Relaxed structures from a DFT study of one Ne atom in organosilicate glass (SiCOH) with one methyl group to each Si (modelled as Si22C22O33H66)

They can include metastable forms, forms that only their symmetry keeps from distorting, and reference structures, such as a clean host or a free molecule. Many lattices were held, and may come from another functional. Learned potentials proposed many of the starting structures, and made any amorphous part.

A cell of the film with one added Ne (22 C, 66 H, 1 Ne, 33 O and 22 Si atoms), relaxed in r2SCAN+rVV10:
144
Lattice="11.9226 0.101 -0.072 0.0994 11.7058 -0.0318 -0.0716 -0.0326 11.9666" pbc="T T T"
O 4.589 4.743 0.004
O 2.208 3.633 0.15
O 0.751 1.419 0.265
O 6.148 0.207 0.422
Si 4.566 0.592 0.488
O 4.419 2.196 0.516
Si 3.703 3.633 0.795
Si 10.053 10.584 0.848
O 7.009 4.606 1.084
H 2.967 8.752 1.145
O 8.445 10.616 1.135
O 10.544 0.349 1.216
H 4.518 7.898 1.207
H 3.009 7.002 1.413
Si 11.757 1.377 1.529
H 8.04 7.491 1.513
H 8.389 2.032 1.602
H 0.238 5.561 1.579
C 3.514 7.945 1.647
H 11.943 9.235 1.608
Si 7.266 11.605 1.648
H 10.444 8.309 1.734
O 11.101 2.83 1.828
O 4.053 11.675 1.825
C 10.882 9.301 1.877
O 9.314 4.672 2.323
C 7.827 1.475 2.357
Si 7.782 5.198 2.379
C 7.723 7.036 2.455
C 3.679 3.991 2.599
C 0.097 5.318 2.638
H 7.012 2.122 2.701
H 6.703 7.375 2.663
Si 10.755 4.098 2.774
H 3.321 5.004 2.807
O 6.355 10.839 2.78
H 1.353 11.398 2.82
H 10.815 9.544 2.943
C 0.828 0.685 3.033
H 4.7 3.929 2.993
H 1.063 5.004 3.041
H 11.714 6.333 3.085
H 8.499 1.3 3.205
H 1.663 1.363 3.233
H 3.051 3.285 3.153
Si 4.797 11.158 3.194
H 8.364 7.422 3.256
Si 3.602 8.279 3.462
O 7.043 4.526 3.675
O 4.047 9.837 3.716
H 0.209 0.643 3.935
H 1.187 8.558 3.898
O 4.769 7.335 4.121
H 5.074 1.678 4.203
O 10.715 3.564 4.317
H 1.758 6.965 4.431
C 2.016 8.027 4.378
C 4.623 0.739 4.538
Ne 8.896 10.367 4.637
H 3.587 0.947 4.825
H 11.468 7.569 5.173
Si 7.184 4.798 5.275
H 5.158 0.409 5.435
H 9.72 7.337 5.438
H 2.099 8.397 5.407
O 6.73 6.326 5.58
Si 5.366 7.201 5.631
H 6.335 9.443 5.635
O 8.751 4.709 5.665
Si 10.123 3.854 5.805
H 5.139 3.597 5.935
C 10.676 7.557 5.926
H 9.226 1.58 6.086
H 6.567 2.555 6.08
H 0.146 11.367 6.092
C 6.194 3.574 6.225
H 1.903 11.236 6.22
H 10.614 8.557 6.368
C 5.752 8.854 6.354
O 4.245 6.373 6.481
O 11.154 4.805 6.633
H 4.838 9.413 6.585
C 9.813 2.274 6.698
C 1 11.564 6.749
H 0.972 0.941 6.932
H 10.736 1.766 6.987
Si 10.981 6.308 7.246
H 6.259 3.808 7.293
H 6.349 8.751 7.266
H 3.733 1.191 7.591
H 9.246 2.476 7.613
H 2.245 4.376 7.854
O 0.971 9.051 8.008
H 3.868 3.697 8.074
Si 3.91 6.163 8.058
O 0.418 6.495 8.17
H 8.308 11.294 8.162
H 4.819 11.562 8.178
O 9.719 6.302 8.283
Si 0.834 10.635 8.331
C 3.197 4.504 8.38
C 4.207 0.783 8.489
O 2.889 7.337 8.522
H 4.97 1.497 8.819
Si 1.331 7.68 8.806
O 5.299 6.371 8.879
O 11.313 11.017 8.959
O 9.921 8.786 9.097
O 7.598 7.577 9.242
C 8.498 11.287 9.241
Si 9.196 7.354 9.405
H 5.187 9.496 9.426
O 2.022 11.023 9.37
H 6.005 3.704 9.528
H 3.008 4.386 9.452
H 8.498 0.621 9.605
Si 10.011 10.32 9.644
H 11.163 2.903 9.749
H 7.62 10.862 9.74
Si 2.97 0.481 9.822
H 0.199 4.29 9.8
Si 6.146 7.291 9.916
H 7.689 3.893 10.046
O 2.153 1.854 10.119
C 5.309 8.873 10.318
C 11.757 3.583 10.371
C 6.674 3.667 10.393
C 1.119 7.869 10.626
H 4.312 8.699 10.733
H 6.668 2.647 10.794
H 0.121 8.208 10.913
H 1.837 8.617 10.981
H 11.093 4.014 11.127
C 9.619 6.725 11.085
H 1.334 6.927 11.145
H 5.884 9.449 11.052
O 3.815 11.673 11.146
Si 1.213 2.569 11.241
H 10.695 6.55 11.176
H 9.108 5.78 11.294
O 6.38 6.41 11.266
O 10.228 10.225 11.25
Si 6.118 4.86 11.684
H 9.322 7.441 11.855

A cell of the film with one added Ne (22 C, 66 H, 1 Ne, 33 O and 22 Si atoms), relaxed in r2SCAN+rVV10:
144
Lattice="11.9226 0.101 -0.072 0.0994 11.7058 -0.0318 -0.0716 -0.0326 11.9666" pbc="T T T"
O 4.594 4.743 0.003
O 2.21 3.638 0.149
O 0.758 1.422 0.265
O 6.152 0.21 0.418
Si 4.569 0.593 0.483
O 4.419 2.196 0.511
Si 3.706 3.633 0.794
Si 10.059 10.585 0.85
O 7.017 4.604 1.077
H 2.95 8.735 1.144
O 8.45 10.619 1.127
O 10.548 0.352 1.209
H 4.497 7.873 1.204
H 2.984 6.988 1.424
Si 11.76 1.38 1.527
H 8.037 7.491 1.513
H 8.391 2.033 1.602
H 0.248 5.56 1.577
C 3.496 7.929 1.648
H 11.944 9.241 1.638
Si 7.27 11.605 1.643
H 10.444 8.314 1.744
O 11.104 2.832 1.826
O 4.057 11.673 1.819
C 10.879 9.306 1.893
O 9.32 4.678 2.32
C 7.833 1.473 2.358
Si 7.785 5.196 2.374
C 7.718 7.035 2.453
C 3.685 3.987 2.599
C 0.105 5.318 2.637
H 7.021 2.118 2.709
H 6.697 7.368 2.657
Si 10.76 4.102 2.772
H 3.331 5 2.81
O 6.358 10.836 2.773
H 1.353 11.398 2.818
C 0.826 0.684 3.033
H 4.707 3.92 2.991
H 1.07 5.002 3.041
H 10.797 9.55 2.958
H 11.724 6.335 3.082
H 8.511 1.293 3.2
H 1.659 1.363 3.24
H 3.055 3.282 3.151
Si 4.8 11.152 3.186
H 8.355 7.422 3.257
Si 3.597 8.273 3.461
O 7.047 4.52 3.668
O 4.049 9.83 3.704
H 0.202 0.636 3.932
H 1.184 8.565 3.916
O 4.764 7.328 4.117
H 5.075 1.67 4.201
O 10.717 3.567 4.315
H 1.754 6.971 4.448
C 2.016 8.032 4.389
C 4.627 0.729 4.535
Ne 8.881 10.415 4.625
H 3.591 0.936 4.825
H 11.45 7.568 5.161
Si 7.183 4.791 5.269
H 5.165 0.398 5.429
H 9.704 7.35 5.447
H 2.111 8.404 5.417
O 6.725 6.318 5.573
Si 5.361 7.193 5.627
H 6.334 9.432 5.627
O 8.749 4.706 5.662
Si 10.124 3.855 5.802
H 5.139 3.585 5.926
C 10.668 7.563 5.924
H 9.231 1.58 6.079
H 6.57 2.547 6.073
H 0.141 11.369 6.093
C 6.194 3.565 6.217
H 1.898 11.24 6.219
C 5.752 8.846 6.348
H 10.619 8.564 6.365
O 4.242 6.365 6.478
O 11.151 4.81 6.63
H 4.84 9.408 6.581
C 9.817 2.273 6.693
C 0.995 11.568 6.748
H 0.966 0.945 6.93
H 10.741 1.766 6.981
Si 10.977 6.314 7.243
H 6.257 3.8 7.285
H 6.351 8.742 7.258
H 3.737 1.197 7.589
H 9.249 2.473 7.61
H 2.244 4.375 7.867
O 0.967 9.057 8.009
H 3.869 3.699 8.088
Si 3.908 6.165 8.057
O 0.415 6.5 8.165
H 8.292 11.314 8.203
H 4.817 11.561 8.172
O 9.715 6.308 8.281
Si 0.83 10.64 8.331
C 3.197 4.507 8.39
C 4.209 0.784 8.486
O 2.887 7.341 8.512
H 4.976 1.493 8.818
Si 1.33 7.683 8.802
O 5.298 6.377 8.874
O 11.31 11.024 8.96
O 9.918 8.793 9.095
O 7.595 7.584 9.242
C 8.497 11.295 9.279
Si 9.194 7.36 9.404
H 5.183 9.498 9.429
O 2.02 11.029 9.368
H 6.002 3.701 9.525
H 3.011 4.396 9.463
H 8.505 0.625 9.652
H 11.172 2.903 9.745
Si 10.014 10.322 9.653
Si 2.973 0.483 9.819
H 0.205 4.292 9.798
H 7.626 10.867 9.787
Si 6.144 7.294 9.915
H 7.688 3.892 10.035
O 2.16 1.859 10.12
C 5.304 8.873 10.32
C 11.762 3.584 10.368
C 6.674 3.667 10.387
C 1.122 7.867 10.623
H 4.306 8.696 10.731
H 6.67 2.647 10.79
H 0.125 8.206 10.914
H 1.841 8.614 10.978
H 11.095 4.014 11.122
C 9.618 6.729 11.083
H 1.339 6.924 11.139
H 5.875 9.448 11.057
O 3.819 11.672 11.14
Si 1.218 2.572 11.241
H 10.694 6.558 11.174
H 9.109 5.782 11.29
O 6.381 6.41 11.262
O 10.246 10.212 11.257
Si 6.121 4.86 11.68
H 9.319 7.443 11.855

A cell of the film (22 C, 66 H, 33 O and 22 Si atoms), relaxed in r2SCAN+rVV10:
143
Lattice="11.9226 0.101 -0.072 0.0994 11.7058 -0.0318 -0.0716 -0.0326 11.9666" pbc="T T T"
O 4.612 4.739 -0.018
O 2.224 3.64 0.116
O 0.772 1.423 0.224
O 6.171 0.219 0.364
Si 4.586 0.59 0.436
O 4.426 2.192 0.485
Si 3.717 3.631 0.767
Si 10.087 10.588 0.817
O 7.041 4.581 1.042
H 2.933 8.706 1.117
O 8.472 10.629 1.056
O 10.577 0.35 1.196
H 4.498 7.877 1.164
H 3.007 6.96 1.403
Si 11.793 1.379 1.498
H 8.023 7.464 1.454
H 8.421 2.034 1.556
H 0.262 5.571 1.582
C 3.5 7.914 1.619
Si 7.293 11.609 1.584
H 10.433 8.317 1.732
H 11.943 9.23 1.652
O 11.142 2.83 1.81
O 4.079 11.65 1.765
C 10.874 9.306 1.882
C 7.854 1.474 2.306
O 9.34 4.661 2.295
Si 7.804 5.178 2.341
C 7.729 7.016 2.406
H 7.04 2.12 2.65
C 3.69 3.982 2.572
C 0.116 5.32 2.638
H 6.709 7.343 2.628
O 6.388 10.831 2.714
Si 10.781 4.093 2.758
H 3.334 4.995 2.784
H 1.401 11.395 2.768
H 10.77 9.56 2.943
C 0.881 0.682 2.988
H 4.711 3.916 2.967
H 1.082 5.007 3.045
H 3.06 3.275 3.122
H 11.727 6.33 3.09
Si 4.83 11.141 3.133
H 8.522 1.291 3.156
H 1.722 1.358 3.176
H 8.38 7.414 3.192
Si 3.615 8.267 3.428
O 7.066 4.506 3.637
O 4.089 9.818 3.66
H 0.275 0.64 3.898
H 1.209 8.589 3.898
H 5.108 1.663 4.142
O 4.774 7.31 4.082
O 10.729 3.551 4.298
H 1.765 6.991 4.434
C 2.038 8.048 4.369
C 4.657 0.724 4.477
H 3.621 0.933 4.766
Si 7.199 4.784 5.238
H 11.489 7.592 5.153
H 5.193 0.393 5.372
H 9.743 7.326 5.394
H 2.143 8.424 5.394
O 6.741 6.312 5.536
O 8.765 4.703 5.637
Si 5.372 7.18 5.592
H 6.329 9.426 5.6
Si 10.14 3.855 5.785
H 5.154 3.581 5.895
C 10.688 7.565 5.896
H 6.584 2.541 6.045
H 0.155 11.374 6.047
H 9.254 1.582 6.095
C 6.209 3.56 6.188
H 1.913 11.249 6.172
H 10.6 8.563 6.336
C 5.746 8.835 6.316
O 4.259 6.345 6.445
H 4.828 9.389 6.542
O 11.171 4.817 6.602
C 9.835 2.287 6.699
C 1.01 11.574 6.701
H 0.978 0.951 6.884
H 10.759 1.787 7.001
Si 10.998 6.319 7.217
H 6.339 8.736 7.23
H 6.271 3.796 7.255
H 3.745 1.203 7.535
H 9.263 2.501 7.609
H 2.25 4.381 7.852
Si 3.926 6.161 8.026
O 0.991 9.062 7.964
H 3.873 3.697 8.059
O 0.437 6.507 8.137
H 4.829 11.573 8.124
H 8.307 11.336 8.206
O 9.739 6.313 8.257
Si 0.848 10.645 8.284
C 4.22 0.796 8.434
C 3.209 4.508 8.368
O 2.911 7.346 8.472
H 4.985 1.509 8.761
O 5.318 6.374 8.841
Si 1.355 7.692 8.764
O 11.328 11.027 8.913
O 9.933 8.8 9.07
O 7.615 7.58 9.215
O 2.037 11.039 9.321
C 8.524 11.307 9.279
H 3.031 4.398 9.443
Si 9.215 7.365 9.379
H 5.206 9.494 9.424
H 6.004 3.692 9.492
Si 10.044 10.328 9.628
H 8.54 0.634 9.659
H 11.181 2.912 9.715
Si 2.988 0.494 9.771
H 0.213 4.302 9.77
H 7.657 10.879 9.794
Si 6.166 7.284 9.887
H 7.692 3.865 10.002
O 2.173 1.867 10.079
C 11.774 3.591 10.338
C 5.325 8.859 10.308
C 6.676 3.646 10.353
C 1.154 7.886 10.585
H 4.327 8.679 10.717
H 6.664 2.625 10.751
H 0.157 8.224 10.878
H 1.871 8.638 10.932
H 11.11 4.018 11.097
H 10.722 6.568 11.146
C 9.645 6.743 11.06
H 1.375 6.947 11.106
H 5.897 9.425 11.051
O 3.84 11.68 11.088
Si 1.232 2.577 11.204
O 6.406 6.389 11.228
O 10.307 10.218 11.229
H 9.133 5.801 11.28
Si 6.139 4.842 11.65
H 9.356 7.466 11.827

A cell of the film with one added Ne (22 C, 66 H, 1 Ne, 33 O and 22 Si atoms), relaxed in r2SCAN+rVV10:
144
Lattice="12.3945 -0.1529 0.0934 -0.1521 12.0076 0.1371 0.0972 0.1353 11.3159" pbc="T T T"
H 4.563 3.798 0.144
H 4.977 2.083 0.262
H 11.378 10.906 0.313
C 5.404 11.123 0.319
H 11.802 2.735 0.353
H 5.069 10.081 0.38
H 1.094 0.741 0.496
H 6.225 3.321 0.493
Si 0.05 5.247 0.506
Si 7.245 11.24 0.479
H 7.63 1.655 0.663
C 5.178 3.072 0.685
C 5.743 6.712 0.734
H 4.696 6.407 0.85
H 2.505 1.648 1.048
H 9.167 3.452 1.046
H 9.784 7.212 0.983
C 9.166 8.109 1.083
C 0.825 8.751 1.129
H 1.307 9.733 1.137
H 4.914 11.687 1.121
H 2.424 11.887 1.087
C 1.931 0.728 1.2
O 1.487 5.005 1.24
H 8.438 5.061 1.15
H 6.369 5.971 1.241
H 5.862 7.663 1.268
H 12.174 8.738 1.515
H 9.764 8.871 1.593
C 8.841 4.232 1.743
H 8.326 7.879 1.747
O 11.364 5.495 1.752
H 1.306 8.133 1.896
O 7.659 10.839 2.007
H 8.034 3.832 2.362
H 4.023 8.841 2.351
Si 4.758 3.162 2.474
O 3.282 3.803 2.674
Si 10.263 4.819 2.749
Si 2.135 4.929 2.717
H 9.153 1.536 2.797
Si 1.307 0.642 2.93
O 2.774 6.362 3.091
O 4.724 1.69 3.176
O 9.98 10.621 3.249
O 0.142 11.399 3.229
O 0.509 2.012 3.264
O 5.841 4.084 3.267
C 4.018 8.876 3.445
Si 8.451 11.19 3.373
O 10.944 3.569 3.54
C 8.599 0.994 3.568
H 7.576 1.388 3.597
H 11.587 8.079 3.593
O 1.026 4.537 3.825
O 9.834 5.949 3.831
H 4.986 9.275 3.767
H 3.235 9.58 3.752
O 2.534 0.43 3.985
Si 3.72 7.194 4.126
Si 11.351 10.492 4.13
Si 12.381 3.15 4.186
O 5.127 6.396 4.322
C 11.812 8.735 4.438
Si 3.889 1.168 4.491
H 9.084 1.226 4.522
Si 5.941 5.027 4.583
H 0.488 8.807 4.568
O 7.684 10.407 4.582
O 7.488 5.343 4.843
O 8.322 7.859 4.785
Si 8.781 6.317 5.011
H 5.092 11.164 5.055
H 11.264 8.347 5.302
O 3.442 2.464 5.376
C 4.945 0.043 5.483
O 2.978 7.272 5.57
Si 7.975 9.202 5.636
O 11.09 11.276 5.551
H 5.866 0.556 5.786
O 5.349 4.237 5.873
C 12.218 2.795 5.978
H 11.6 1.902 6.117
H 0.149 6.218 6.114
H 5.647 8.618 6.174
H 0.808 2.761 6.323
Si 3.952 3.594 6.428
H 11.76 3.63 6.516
O 2.828 4.762 6.462
O 9.287 9.589 6.521
H 4.271 11.725 6.525
C 9.483 6.079 6.695
C 6.533 8.934 6.734
H 8.782 0.583 6.833
Si 2.479 6.317 6.798
Ne 1.584 0.258 6.943
H 9.792 5.04 6.85
H 10.345 6.725 6.878
Si 10.311 10.795 6.903
C 0.671 6.517 7.03
H 0.415 7.562 7.24
H 3.775 9.643 7.214
H 6.282 9.834 7.304
C 9.525 0.181 7.53
H 8.734 6.32 7.458
H 6.765 8.152 7.464
H 10.174 1.004 7.847
H 0.298 5.912 7.863
H 2.145 9.673 7.906
O 11.425 10.199 7.927
C 4.164 2.818 8.089
O 3.321 6.738 8.125
C 3.211 9.604 8.149
H 3.495 1.955 8.176
H 6.445 5.657 8.23
H 5.189 2.472 8.255
H 8.835 11.819 8.549
H 3.475 10.481 8.751
H 3.908 3.516 8.892
Si 3.565 8.05 9.07
C 6.329 5.467 9.303
H 5.411 4.889 9.427
Si 11.388 9.765 9.496
H 7.17 4.846 9.631
O 5.092 8.021 9.6
O 0.29 8.976 9.649
O 10.029 8.918 9.755
O 7.688 7.795 10.051
H 0.43 3.59 10.175
Si 6.245 7.054 10.248
H -0.021 11.994 10.229
H 7.877 1.389 10.263
H 11.116 3.877 10.431
O 2.588 7.923 10.369
H 10.607 11.923 10.361
C 11.466 11.274 10.558
Si 8.735 8.827 10.737
H 5.157 11.655 10.673
O 0.305 6.629 10.802
Si 1.032 8.09 10.795
O 8.059 10.311 10.784
C 12.046 3.717 10.987
C 8.139 1.063 11.275
H 9.231 1.095 11.371

A cell of the film with one added Ne (22 C, 66 H, 1 Ne, 33 O and 22 Si atoms), relaxed in r2SCAN+rVV10:
144
Lattice="12.3945 -0.1529 0.0934 -0.1521 12.0076 0.1371 0.0972 0.1353 11.3159" pbc="T T T"
H 4.578 3.784 0.139
H 5.013 2.075 0.266
H 11.355 10.904 0.322
C 5.403 11.12 0.323
H 11.794 2.746 0.369
H 5.069 10.078 0.377
H 1.118 0.718 0.483
H 6.243 3.33 0.501
Si 0.046 5.256 0.513
Si 7.244 11.238 0.482
H 7.633 1.652 0.669
C 5.199 3.067 0.687
C 5.749 6.695 0.743
H 4.704 6.382 0.859
H 2.524 1.626 1.045
H 9.783 7.209 0.989
H 9.178 3.434 1.064
H 8.449 5.044 1.145
C 9.166 8.108 1.088
C 0.822 8.762 1.132
H 1.302 9.745 1.135
H 4.914 11.679 1.129
H 2.439 11.864 1.102
C 1.946 0.709 1.198
O 1.485 5.018 1.241
H 6.38 5.956 1.248
H 5.862 7.644 1.281
H 12.171 8.748 1.518
H 9.767 8.869 1.597
C 8.848 4.222 1.749
O 11.365 5.498 1.764
H 8.326 7.881 1.753
H 1.304 8.147 1.899
O 7.656 10.839 2.012
H 8.038 3.829 2.369
H 3.978 8.857 2.354
Si 4.763 3.159 2.472
O 3.289 3.807 2.654
Si 2.139 4.93 2.715
H 9.14 1.538 2.801
Si 10.261 4.824 2.76
Si 1.297 0.642 2.92
O 2.774 6.361 3.099
O 4.711 1.686 3.171
O 0.485 2.012 3.22
O 0.136 11.395 3.224
O 5.841 4.073 3.28
O 9.975 10.62 3.255
C 4.01 8.883 3.449
Si 8.445 11.189 3.379
C 8.592 0.992 3.575
H 7.569 1.384 3.612
O 10.942 3.587 3.571
H 11.595 8.081 3.587
H 4.989 9.275 3.742
O 1.038 4.521 3.825
O 9.818 5.964 3.825
H 3.24 9.585 3.788
O 2.51 0.449 3.995
Si 3.726 7.196 4.125
Si 11.348 10.491 4.131
Si 12.386 3.139 4.178
O 5.141 6.405 4.303
C 11.808 8.733 4.437
Si 3.873 1.179 4.49
H 9.082 1.225 4.527
Si 5.939 5.03 4.587
H 0.481 8.807 4.58
O 7.677 10.406 4.587
O 8.302 7.855 4.803
O 7.487 5.335 4.857
Si 8.776 6.317 5.018
H 5.108 11.195 5.059
H 11.249 8.341 5.292
O 3.435 2.485 5.364
C 4.926 0.06 5.491
O 2.998 7.267 5.575
Si 7.969 9.205 5.646
O 11.092 11.275 5.553
H 5.826 0.591 5.824
O 5.328 4.264 5.881
C 12.248 2.74 5.963
H 11.492 1.961 6.104
H 0.148 6.255 6.108
H 0.808 2.514 6.247
H 5.648 8.616 6.203
Si 3.938 3.605 6.431
O 2.803 4.763 6.482
O 9.29 9.588 6.52
H 4.237 11.718 6.514
H 11.97 3.617 6.555
C 9.505 6.075 6.689
H 8.774 0.574 6.809
H 9.88 5.053 6.813
Si 2.476 6.325 6.803
C 6.533 8.95 6.755
H 10.33 6.767 6.878
Si 10.31 10.798 6.904
C 0.67 6.553 7.023
Ne 7.881 3.141 7.103
H 0.427 7.603 7.225
H 3.792 9.643 7.23
H 6.276 9.861 7.305
C 9.51 0.181 7.518
H 8.753 6.252 7.467
H 6.773 8.186 7.5
H 10.147 1.01 7.841
H 0.284 5.96 7.859
H 2.162 9.695 7.924
O 11.421 10.208 7.934
C 4.161 2.806 8.079
O 3.318 6.743 8.132
H 3.45 1.979 8.18
H 5.171 2.403 8.205
H 6.477 5.648 8.239
C 3.227 9.611 8.165
H 8.809 11.818 8.53
H 3.506 10.482 8.769
H 3.97 3.507 8.895
Si 3.565 8.05 9.081
C 6.344 5.459 9.31
H 5.428 4.875 9.421
Si 11.382 9.769 9.501
O 5.091 8.01 9.616
H 7.183 4.841 9.651
O 0.289 8.986 9.652
O 10.027 8.914 9.758
O 7.687 7.791 10.059
H 0.414 3.594 10.184
H -0.04 11.999 10.247
H 7.87 1.39 10.267
Si 6.248 7.044 10.258
H 11.103 3.885 10.449
O 2.583 7.924 10.376
H 10.588 11.92 10.367
C 11.449 11.275 10.568
Si 8.735 8.824 10.742
H 5.155 11.659 10.68
O 0.294 6.639 10.808
Si 1.027 8.097 10.799
O 8.057 10.308 10.788
C 12.036 3.725 10.999
C 8.138 1.061 11.277
H 9.23 1.092 11.366

A cell of the film with one added Ne (22 C, 66 H, 1 Ne, 33 O and 22 Si atoms), relaxed in r2SCAN+rVV10:
144
Lattice="12.3945 -0.1529 0.0934 -0.1521 12.0076 0.1371 0.0972 0.1353 11.3159" pbc="T T T"
H 4.638 3.816 0.098
H 5.005 2.089 0.207
H 11.32 10.877 0.349
H 11.698 2.755 0.391
C 5.394 11.147 0.373
H 1.087 0.73 0.476
H 6.281 3.291 0.469
Si 0.029 5.244 0.503
H 5.052 10.109 0.457
Si 7.239 11.248 0.499
C 5.225 3.069 0.641
H 7.666 1.654 0.707
C 5.688 6.768 0.739
H 4.639 6.465 0.855
H 2.518 1.612 1.019
H 9.762 7.209 0.96
H 9.183 3.479 1.084
C 9.147 8.107 1.071
C 0.785 8.731 1.131
H 1.232 9.729 1.145
H 2.401 11.849 1.069
C 1.926 0.705 1.177
O 1.464 4.967 1.223
H 8.427 5.074 1.212
H 6.313 6.01 1.222
H 4.923 11.73 1.173
H 5.815 7.704 1.297
H 12.132 8.676 1.526
H 9.748 8.862 1.586
H 8.309 7.872 1.736
C 8.857 4.249 1.791
O 11.375 5.528 1.764
H 1.293 8.122 1.886
O 7.68 10.838 2.017
Si 4.783 3.154 2.425
H 8.07 3.831 2.422
H 3.882 8.887 2.393
O 3.297 3.774 2.601
Si 2.154 4.902 2.68
H 9.208 1.522 2.783
Si 10.286 4.856 2.777
Si 1.302 0.647 2.908
O 2.807 6.336 3.026
O 4.745 1.683 3.129
O 0.492 2.019 3.209
O 5.848 4.086 3.228
O 0.146 11.4 3.239
O 9.994 10.589 3.265
Si 8.474 11.186 3.381
C 3.973 8.868 3.483
C 8.654 0.992 3.564
H 7.638 1.403 3.602
O 10.976 3.618 3.58
H 11.653 8.078 3.645
H 4.97 9.241 3.739
O 1.086 4.514 3.832
O 9.869 6.003 3.845
H 3.23 9.562 3.891
O 2.532 0.465 3.965
Si 0.02 3.298 4.086
Si 3.714 7.155 4.106
Si 11.365 10.491 4.15
O 5.141 6.393 4.298
Si 3.904 1.183 4.448
H 9.153 1.221 4.511
Si 5.968 5.027 4.542
C 11.847 8.745 4.488
H 0.519 8.837 4.643
O 7.691 10.426 4.594
O 7.516 5.354 4.779
O 8.32 7.876 4.814
Si 8.792 6.337 5.012
H 5.084 11.164 4.974
O 3.481 2.493 5.328
H 11.285 8.355 5.343
C 4.956 0.037 5.42
O 2.948 7.156 5.535
O 11.086 11.291 5.559
H 5.887 0.533 5.716
Si 7.972 9.224 5.655
O 5.411 4.233 5.842
C 12.284 2.731 5.961
H 11.57 1.912 6.091
H 0.861 2.555 6.249
H 0.185 6.104 6.197
H 5.64 8.643 6.182
Si 4.052 3.547 6.432
O 9.281 9.613 6.542
H 4.289 11.71 6.462
H 11.954 3.587 6.557
O 2.939 4.709 6.634
C 9.473 6.057 6.699
C 6.523 8.963 6.746
H 8.773 0.617 6.817
H 9.794 5.017 6.822
Si 2.527 6.272 6.839
H 10.327 6.707 6.908
Si 10.302 10.826 6.913
C 0.717 6.42 7.101
H 3.728 9.741 7.223
H 0.442 7.461 7.306
H 6.267 9.866 7.309
C 9.512 0.218 7.522
H 8.715 6.265 7.463
H 6.752 8.185 7.481
H 10.159 1.042 7.839
H 5.098 1.801 7.781
H 0.371 5.816 7.946
H 2.097 9.756 7.913
O 11.411 10.242 7.948
C 4.393 2.615 7.982
O 3.376 6.847 8.1
H 6.341 5.737 8.229
C 3.163 9.702 8.158
H 3.466 2.165 8.354
H 8.815 11.861 8.54
H 4.816 3.232 8.776
H 3.418 10.585 8.754
Si 3.547 8.149 9.068
C 6.143 5.559 9.292
H 5.145 5.12 9.358
Si 11.354 9.775 9.507
O 5.066 8.166 9.632
O 0.247 8.971 9.649
H 6.872 4.828 9.659
O 9.988 8.93 9.737
Ne 2.638 4.612 9.787
O 7.655 7.799 10.051
H 0.296 3.558 10.176
H 7.849 1.413 10.296
Si 6.178 7.135 10.255
H -0.044 11.972 10.295
O 2.559 7.955 10.351
H 10.585 11.924 10.394
H 11.009 3.914 10.486
C 11.431 11.261 10.597
Si 8.705 8.834 10.731
H 5.135 11.665 10.725
O 0.305 6.614 10.787
Si 1.003 8.089 10.787
O 8.024 10.316 10.789
C 11.951 3.723 11.011
C 8.141 1.068 11.294
H 9.236 1.086 11.352
